Relaxed structures from a DFT study of SnMe4 adsorbed on bare Cu(111)

They can include metastable forms and reference structures, such as a clean host or a free molecule. Learned potentials proposed many of the starting structures, and made any amorphous part.

A slab (C4Cu64H12Sn), relaxed in r2SCAN+rVV10 with the first 32 atoms held:
81
Lattice="10.07 0 0 -5.035 8.7209 0 0 0 27" pbc="T T F"
Cu 0 1.454 5
Cu 2.518 1.454 5
Cu 5.035 1.454 5
Cu 7.553 1.454 5
Cu -1.259 3.634 5
Cu 1.259 3.634 5
Cu 3.776 3.634 5
Cu 6.294 3.634 5
Cu -2.518 5.814 5
Cu 0 5.814 5
Cu 2.518 5.814 5
Cu 5.035 5.814 5
Cu -3.776 7.994 5
Cu -1.259 7.994 5
Cu 1.259 7.994 5
Cu 3.776 7.994 5
Cu 1.259 0.727 7.056
Cu 3.776 0.727 7.056
Cu 6.294 0.727 7.056
Cu 8.811 0.727 7.056
Cu 0 2.907 7.056
Cu 2.518 2.907 7.056
Cu 5.035 2.907 7.056
Cu 7.553 2.907 7.056
Cu -1.259 5.087 7.056
Cu 1.259 5.087 7.056
Cu 3.776 5.087 7.056
Cu 6.294 5.087 7.056
Cu -2.518 7.267 7.056
Cu 0 7.267 7.056
Cu 2.518 7.267 7.056
Cu 5.035 7.267 7.056
Cu 2.482 0.023 9.094
Cu 4.998 0.022 9.1
Cu 7.511 0.022 9.096
Cu 10.034 0.025 9.095
Cu 1.221 2.203 9.1
Cu 3.739 2.203 9.095
Cu 6.255 2.203 9.094
Cu 8.776 2.203 9.098
Cu -0.037 4.382 9.097
Cu 2.481 4.381 9.095
Cu 4.998 4.383 9.1
Cu 7.515 4.383 9.097
Cu -1.296 6.563 9.097
Cu 1.22 6.564 9.099
Cu 3.741 6.56 9.096
Cu 6.256 6.561 9.098
Cu -0.046 1.482 11.134
Cu 2.474 1.481 11.126
Cu 4.987 1.485 11.126
Cu 7.502 1.484 11.118
Cu -1.307 3.665 11.127
Cu 1.213 3.665 11.127
Cu 3.728 3.66 11.128
Cu 6.247 3.661 11.13
Cu -2.563 5.841 11.129
Cu -0.049 5.841 11.128
Cu 2.469 5.838 11.119
Cu 4.988 5.84 11.135
Cu -3.82 8.022 11.118
Cu -1.309 8.021 11.129
Cu 1.209 8.021 11.135
Cu 3.73 8.024 11.109
H 0.475 1.118 13.602
H 1.554 7.416 13.645
H 4.191 5.947 13.719
H 6.476 0.46 13.815
H 5.725 6.83 13.846
H -1.013 2.057 13.859
C -0.296 1.382 14.333
C 1.693 8.254 14.335
C 4.818 6.546 14.385
Sn 3.743 8.312 15.02
H 0.183 1.906 15.163
H 5.096 5.935 15.245
H 1.01 8.126 15.177
C 3.716 8.344 17.174
H 8.223 0.507 17.533
H 3.212 7.457 17.557
H 4.734 8.364 17.564

A slab (C4Cu64H12Sn), relaxed in r2SCAN+rVV10 with the first 32 atoms held:
81
Lattice="10.07 0 0 -5.035 8.7209 0 0 0 27" pbc="T T F"
Cu 0 1.454 5
Cu 2.518 1.454 5
Cu 5.035 1.454 5
Cu 7.553 1.454 5
Cu -1.259 3.634 5
Cu 1.259 3.634 5
Cu 3.776 3.634 5
Cu 6.294 3.634 5
Cu -2.518 5.814 5
Cu 0 5.814 5
Cu 2.518 5.814 5
Cu 5.035 5.814 5
Cu -3.776 7.994 5
Cu -1.259 7.994 5
Cu 1.259 7.994 5
Cu 3.776 7.994 5
Cu 1.259 0.727 7.056
Cu 3.776 0.727 7.056
Cu 6.294 0.727 7.056
Cu 8.811 0.727 7.056
Cu 0 2.907 7.056
Cu 2.518 2.907 7.056
Cu 5.035 2.907 7.056
Cu 7.553 2.907 7.056
Cu -1.259 5.087 7.056
Cu 1.259 5.087 7.056
Cu 3.776 5.087 7.056
Cu 6.294 5.087 7.056
Cu -2.518 7.267 7.056
Cu 0 7.267 7.056
Cu 2.518 7.267 7.056
Cu 5.035 7.267 7.056
Cu 2.48 0.021 9.099
Cu 4.995 0.022 9.097
Cu 7.517 0.022 9.098
Cu 10.032 0.021 9.099
Cu 1.222 2.203 9.1
Cu 3.738 2.201 9.096
Cu 6.256 2.203 9.096
Cu 8.774 2.201 9.097
Cu -0.037 4.38 9.098
Cu 2.479 4.38 9.097
Cu 4.998 4.382 9.096
Cu 7.514 4.381 9.096
Cu -1.298 6.564 9.097
Cu 1.221 6.562 9.093
Cu 3.741 6.564 9.097
Cu 6.256 6.563 9.096
Cu -0.049 1.481 11.128
Cu 2.471 1.481 11.129
Cu 4.988 1.483 11.126
Cu 7.504 1.484 11.125
Cu -1.31 3.661 11.126
Cu 1.211 3.659 11.136
Cu 3.732 3.66 11.124
Cu 6.246 3.661 11.132
Cu -2.568 5.839 11.123
Cu -0.047 5.842 11.115
Cu 2.47 5.842 11.114
Cu 4.989 5.839 11.126
Cu -3.824 8.021 11.128
Cu -1.308 8.024 11.134
Cu 1.209 8.022 11.116
Cu 3.731 8.022 11.135
H 0.538 4.193 13.714
H 3.504 7.143 13.742
H 2.305 4.362 13.77
H -1.276 6.621 13.785
H -0.542 8.236 13.751
H 2.463 8.581 13.778
C 1.384 4.471 14.348
C -0.718 7.354 14.372
C 2.827 7.734 14.366
Sn 1.166 6.514 15.023
H 1.421 3.789 15.2
H -1.321 7.646 15.234
H 3.383 8.116 15.223
C 1.165 6.5 17.179
H 0.338 5.895 17.55
H 2.099 6.083 17.555
H 1.055 7.515 17.562

A slab (C4Cu64H12Sn), relaxed in rev-vdW-DF2 with the first 32 atoms held:
81
Lattice="10.204 0 0 -5.102 8.8369 0 0 0 27.3591" pbc="T T F"
Cu 0 1.473 5.066
Cu 2.551 1.473 5.066
Cu 5.102 1.473 5.066
Cu 7.653 1.473 5.066
Cu -1.276 3.682 5.066
Cu 1.276 3.682 5.066
Cu 3.826 3.682 5.066
Cu 6.378 3.682 5.066
Cu -2.551 5.891 5.066
Cu 0 5.891 5.066
Cu 2.551 5.891 5.066
Cu 5.102 5.891 5.066
Cu -3.826 8.1 5.066
Cu -1.276 8.1 5.066
Cu 1.276 8.1 5.066
Cu 3.826 8.1 5.066
Cu 1.276 0.737 7.15
Cu 3.826 0.737 7.15
Cu 6.378 0.737 7.15
Cu 8.928 0.737 7.15
Cu 0 2.946 7.15
Cu 2.551 2.946 7.15
Cu 5.102 2.946 7.15
Cu 7.653 2.946 7.15
Cu -1.276 5.155 7.15
Cu 1.276 5.155 7.15
Cu 3.826 5.155 7.15
Cu 6.378 5.155 7.15
Cu -2.551 7.364 7.15
Cu 0 7.364 7.15
Cu 2.552 7.364 7.15
Cu 5.102 7.364 7.15
Cu 2.517 0.021 9.217
Cu 5.067 0.021 9.215
Cu 7.621 0.021 9.214
Cu 10.171 0.02 9.215
Cu 1.242 2.228 9.214
Cu 3.793 2.229 9.216
Cu 6.345 2.23 9.216
Cu 8.895 2.229 9.218
Cu -0.034 4.436 9.213
Cu 2.519 4.439 9.216
Cu 5.068 4.439 9.217
Cu 7.619 4.437 9.217
Cu -1.31 6.649 9.213
Cu 1.245 6.648 9.212
Cu 3.794 6.648 9.217
Cu 6.343 6.649 9.214
Cu -0.039 1.497 11.278
Cu 2.51 1.499 11.277
Cu 5.062 1.5 11.276
Cu 7.612 1.497 11.278
Cu -1.316 3.706 11.278
Cu 1.236 3.704 11.269
Cu 3.787 3.706 11.278
Cu 6.336 3.707 11.278
Cu -2.594 5.918 11.27
Cu -0.04 5.916 11.257
Cu 2.512 5.916 11.276
Cu 5.063 5.916 11.277
Cu -3.868 8.125 11.278
Cu -1.317 8.126 11.275
Cu 1.238 8.127 11.266
Cu 3.787 8.127 11.276
H -0.776 4.034 13.81
H 2.315 6.339 13.786
H -1.322 7.89 13.84
H 0.231 8.647 14.31
H -2.203 4.931 14.412
H 2.27 4.685 14.469
C -1.221 4.522 14.693
C 2.126 5.751 14.699
C -0.612 8.041 14.671
Sn 0.093 6.11 15.382
H -1.357 3.767 15.479
H 2.851 6.055 15.467
H -1.126 8.585 15.476
C 0.082 6.125 17.55
H 0.457 5.168 17.935
H -0.94 6.28 17.92
H 0.722 6.934 17.924

A slab (C4Cu64H12Sn), relaxed in vdW-DF2 with the first 32 atoms held:
81
Lattice="10.6168 0 0 -5.3084 9.1944 0 0 0 28.4661" pbc="T T F"
Cu 0 1.533 5.271
Cu 2.655 1.533 5.271
Cu 5.308 1.533 5.271
Cu 7.963 1.533 5.271
Cu -1.327 3.831 5.271
Cu 1.327 3.831 5.271
Cu 3.981 3.831 5.271
Cu 6.636 3.831 5.271
Cu -2.655 6.13 5.271
Cu 0 6.13 5.271
Cu 2.655 6.13 5.271
Cu 5.308 6.13 5.271
Cu -3.981 8.428 5.271
Cu -1.327 8.428 5.271
Cu 1.327 8.428 5.271
Cu 3.981 8.428 5.271
Cu 1.327 0.766 7.439
Cu 3.981 0.766 7.439
Cu 6.636 0.766 7.439
Cu 9.289 0.766 7.439
Cu 0 3.065 7.439
Cu 2.655 3.065 7.439
Cu 5.308 3.065 7.439
Cu 7.963 3.065 7.439
Cu -1.327 5.363 7.439
Cu 1.327 5.363 7.439
Cu 3.981 5.363 7.439
Cu 6.636 5.363 7.439
Cu -2.655 7.662 7.439
Cu 0 7.662 7.439
Cu 2.655 7.662 7.439
Cu 5.308 7.662 7.439
Cu 2.63 0.015 9.589
Cu 5.285 0.016 9.586
Cu 7.942 0.016 9.586
Cu 10.595 0.015 9.588
Cu 1.304 2.311 9.587
Cu 3.959 2.313 9.589
Cu 6.614 2.313 9.589
Cu 9.267 2.312 9.59
Cu -0.023 4.609 9.584
Cu 2.633 4.611 9.588
Cu 5.286 4.612 9.59
Cu 7.939 4.611 9.589
Cu -1.352 6.911 9.584
Cu 1.307 6.91 9.583
Cu 3.96 6.91 9.59
Cu 6.612 6.911 9.588
Cu -0.021 1.548 11.746
Cu 2.632 1.548 11.744
Cu 5.287 1.55 11.742
Cu 7.941 1.548 11.746
Cu -1.349 3.846 11.742
Cu 1.305 3.844 11.738
Cu 3.959 3.845 11.745
Cu 6.613 3.846 11.746
Cu -2.678 6.146 11.739
Cu -0.022 6.145 11.721
Cu 2.632 6.145 11.741
Cu 5.287 6.145 11.745
Cu -4.004 8.443 11.745
Cu -1.35 8.443 11.737
Cu 1.308 8.445 11.729
Cu 3.961 8.445 11.743
H 2.378 6.367 14.445
H -0.875 4.707 14.546
H -0.977 8.44 14.525
H 5.789 0.006 15.199
C -0.39 8.585 15.434
C -1.149 5.036 15.55
H -2.168 5.427 15.529
C 2.302 6.141 15.511
H 2.516 5.082 15.665
H 3.034 6.74 16.054
H -1.104 4.184 16.23
Sn 0.256 6.614 16.22
H -1.003 9.098 16.176
C 0.265 6.693 18.431
H 0.598 5.737 18.835
H -0.74 6.905 18.797
H 0.941 7.479 18.768

The free adsorbate (C4H12Sn), relaxed in rev-vdW-DF2:
17
C4H12Sn
Sn 0 0 0
C -1.868 -1.09 0.165
H -1.75 -1.944 0.843
H -2.178 -1.461 -0.82
H -2.655 -0.434 0.557
C 0.589 0.725 1.957
H -0.183 1.39 2.363
H 1.532 1.281 1.887
H 0.728 -0.117 2.647
C 1.539 -1.316 -0.777
H 1.683 -2.17 -0.103
H 1.251 -1.693 -1.767
H 2.489 -0.775 -0.868
C -0.26 1.681 -1.345
H 0.679 2.241 -1.437
H -0.559 1.327 -2.34
H -1.037 2.355 -0.963

The free adsorbate (C4H12Sn), relaxed in vdW-DF2:
17
C4H12Sn
Sn 0 0 0.001
C -1.905 -1.112 0.168
H -1.784 -1.958 0.843
H -2.208 -1.48 -0.812
H -2.685 -0.456 0.556
C 0.602 0.739 1.997
H -0.167 1.401 2.395
H 1.54 1.289 1.921
H 0.736 -0.1 2.679
C 1.57 -1.342 -0.792
H 1.707 -2.191 -0.122
H 1.281 -1.711 -1.777
H 2.513 -0.802 -0.878
C -0.266 1.715 -1.372
H 0.668 2.269 -1.46
H -0.561 1.357 -2.358
H -1.04 2.38 -0.989
